Relaxed crystal structures

BiB3O6 (C2), relaxed in r2SCAN:
{"group": "C2", "cell": {"a": 6.232, "b": 6.168, "c": 6.816, "beta": 106.36}, "sites": [["Bi", "2a", 0, 0, 0], ["B", "2b", 0, 0.0418, 0.5], ["B", "4c", 0.1875, 0.2907, 0.3106], ["O", "4c", -0.0057, 0.1759, 0.3166], ["O", "4c", 0.2977, 0.4148, 0.4668], ["O", "4c", 0.2427, 0.2598, 0.1308]]}

TlTaB2O6 (Pmn21), relaxed in r2SCAN:
{"group": "Pmn2_1", "cell": {"a": 7.529, "b": 3.902, "c": 9.457}, "sites": [["Ta", "2a", 0, 0.1599, 0], ["Tl", "2a", 0, 0.5357, 0.6136], ["B", "4b", 0.1649, 0.9747, 0.2881], ["O", "4b", 0.1796, 0.1184, 0.1583], ["O", "4b", 0.3093, 0.8672, 0.3606], ["O", "2a", 0, 0.9252, 0.3528], ["O", "2a", 0, 0.6336, 0.001]]}

Hg2BF4 (P-3m1), relaxed in r2SCAN:
{"group": "P-3m1", "cell": {"a": 5.514, "c": 10.796}, "sites": [["Hg", "2c", 0, 0, 0.1279], ["Hg", "2c", 0, 0, 0.3794], ["B", "2d", "1/3", "2/3", 0.2619], ["F", "2d", "1/3", "2/3", 0.1325], ["F", "6i", 0.4718, 0.5282, 0.306]]}

Mg5Ir2O5(BO3)2 (C2/m), relaxed in r2SCAN:
{"group": "C2/m", "cell": {"a": 9.372, "b": 3.066, "c": 13.855, "beta": 100.39}, "sites": [["Mg", "2a", 0, 0, 0], ["Ir", "4i", 0.2836, 0, 0.1003], ["Mg", "4i", 0.3549, 0, 0.3598], ["Mg", "4i", 0.1251, 0, 0.4532], ["B", "4i", 0.5454, 0.5, 0.229], ["O", "4i", 0.148, 0.5, 0.0377], ["O", "4i", 0.4362, 0.5, 0.1349], ["O", "4i", 0.6883, 0.5, 0.2218], ["O", "4i", 0.487, 0.5, 0.3095], ["O", "4i", 0.2506, 0.5, 0.4099], ["O", "2d", 0, 0.5, 0.5]]}

ThB2O5 (P21/m), relaxed in r2SCAN:
{"group": "P2_1/m", "cell": {"a": 4.724, "b": 6.996, "c": 5.971, "beta": 97}, "sites": [["Th", "2e", 0.3812, 0.25, 0.139], ["B", "4f", 1.0315, 0.0551, 0.7359], ["O", "4f", 0.2326, 0.9517, 0.8731], ["O", "4f", 0.7839, 0.9819, 0.6406], ["O", "2e", 1.1024, 0.25, 0.7553]]}

PbAlB2O5F (Pmn21), relaxed in r2SCAN:
{"group": "Pmn2_1", "cell": {"a": 6.961, "b": 3.694, "c": 8.932}, "sites": [["Al", "2a", 0, 0.1715, 0], ["Pb", "2a", 0, 0.4029, 0.6293], ["B", "4b", 0.1754, 0.9997, 0.2823], ["O", "4b", 0.197, 0.1481, 0.1439], ["O", "4b", 0.3205, 0.8119, 0.3454], ["O", "2a", 0, 1.0114, 0.3595], ["F", "2a", 0, 0.6677, -0.001]]}

PbAlB2O5F (Pmn21), relaxed in PBE:
{"group": "Pmn2_1", "cell": {"a": 7.016, "b": 3.769, "c": 9.313}, "sites": [["Al", "2a", 0, 0.1318, 0], ["Pb", "2a", 0, 0.3083, 0.6356], ["B", "4b", 0.1743, 1.0191, 0.2814], ["O", "4b", 0.1976, 0.1138, 0.14], ["O", "4b", 0.3206, 0.8568, 0.3501], ["O", "2a", 0, 0.0607, 0.3544], ["F", "2a", 0, 0.6277, 0.9998]]}

PbAlB2O5F (Cm), relaxed in r2SCAN:
{"group": "Cm", "cell": {"a": 9.304, "b": 7.046, "c": 3.698, "beta": 102.05}, "sites": [["Al", "2a", 0, 0, 0], ["F", "2a", 0.0011, 0, 0.4965], ["Pb", "2a", 0.6243, 0, 0.6923], ["B", "4b", 0.2832, 0.1734, 0.0255], ["O", "4b", 0.1424, 0.1938, 0.0715], ["O", "4b", 0.3489, 0.3229, 0.9015], ["O", "2a", 0.3579, 0, 0.0722]]}

PbGaB2O5F (Pmn21), relaxed in PBE:
{"group": "Pmn2_1", "cell": {"a": 6.937, "b": 3.994, "c": 9.395}, "sites": [["Ga", "2a", 0, 0.1519, 0], ["Pb", "2a", 0, 0.3097, 0.6322], ["B", "4b", 0.1761, 0.0182, 0.2778], ["O", "4b", 0.2102, 0.1242, 0.1404], ["O", "4b", 0.3147, 0.8316, 0.3426], ["O", "2a", 0, 0.0702, 0.348], ["F", "2a", 0, 0.645, -0.0007]]}

PbTiB2O6 (Pmn21), relaxed in PBE:
{"group": "Pmn2_1", "cell": {"a": 6.838, "b": 3.939, "c": 9.534}, "sites": [["Ti", "2a", 0, 0.2236, 0], ["Pb", "2a", 0, 0.3115, 0.631], ["B", "4b", 0.1773, 0.033, 0.2819], ["O", "4b", 0.2171, 0.1466, 0.1485], ["O", "4b", 0.3057, 0.8218, 0.347], ["O", "2a", 0, 0.1041, 0.3506], ["O", "2a", 0, 0.6566, 0.0056]]}

TlSbB2O6 (Ama2), relaxed in r2SCAN:
{"group": "Ama2", "cell": {"a": 7.46, "b": 7.319, "c": 9.61}, "sites": [["Tl", "4b", 0.25, 0.0203, 0], ["Sb", "4a", 0, 0, 0.3909], ["B", "8c", 0.0025, 0.3304, 0.1755], ["O", "4a", 0, 0, 0.7416], ["O", "4b", 0.25, 0.4198, 0.8885], ["O", "8c", 0.0385, 0.1884, 0.5376], ["O", "8c", 0.0525, 0.1803, 0.2466]]}

TlSbB2O6 (Cc), relaxed in r2SCAN:
{"group": "Cc", "cell": {"a": 11.627, "b": 7.184, "c": 7.426, "beta": 124.57}, "sites": [["Sb", "4a", 0, 0.0143, 0], ["Tl", "4a", 0.5933, -0.01, 0.8306], ["B", "4a", 0.2983, 0.1349, 0.3314], ["B", "4a", 0.2676, 0.7949, 0.2442], ["O", "4a", -0.0009, 0.9172, 0.2453], ["O", "4a", 0.1645, 0.1841, 0.178], ["O", "4a", 0.1319, 0.8059, 0.0663], ["O", "4a", 0.3957, 0.2593, 0.4741], ["O", "4a", 0.3236, 0.6217, 0.2997], ["O", "4a", 0.344, -0.0501, 0.3629]]}

TlTaB2O6 (Cc), relaxed in r2SCAN:
{"group": "Cc", "cell": {"a": 11.837, "b": 7.4, "c": 7.622, "beta": 124.76}, "sites": [["Ta", "4a", 0, 0.015, 0], ["Tl", "4a", 0.607, 1.0272, 0.8404], ["B", "4a", 0.2998, 0.1405, 0.3383], ["B", "4a", 0.278, 0.8112, 0.2693], ["O", "4a", 0.0002, 0.9457, 0.2588], ["O", "4a", 0.165, 0.1752, 0.1916], ["O", "4a", 0.1437, 0.8199, 0.1033], ["O", "4a", 0.3883, 0.274, 0.4634], ["O", "4a", 0.3434, 0.6506, 0.3379], ["O", "4a", 0.3541, 0.9667, 0.3741]]}

TlTiB2O5F (Cc), relaxed in r2SCAN:
{"group": "Cc", "cell": {"a": 11.924, "b": 7.296, "c": 7.662, "beta": 126.87}, "sites": [["Ti", "4a", 0, 0.0085, 0], ["Tl", "4a", 0.6112, 0.0293, 0.8324], ["B", "4a", 0.2985, 0.1473, 0.3254], ["B", "4a", 0.2812, 0.8159, 0.2562], ["F", "4a", 0.0006, 0.9351, 0.2507], ["O", "4a", 0.1581, 0.1717, 0.1863], ["O", "4a", 0.1411, 0.8222, 0.0937], ["O", "4a", 0.3852, 0.2893, 0.4433], ["O", "4a", 0.3501, 0.6535, 0.3233], ["O", "4a", 0.359, 0.9748, 0.3593]]}
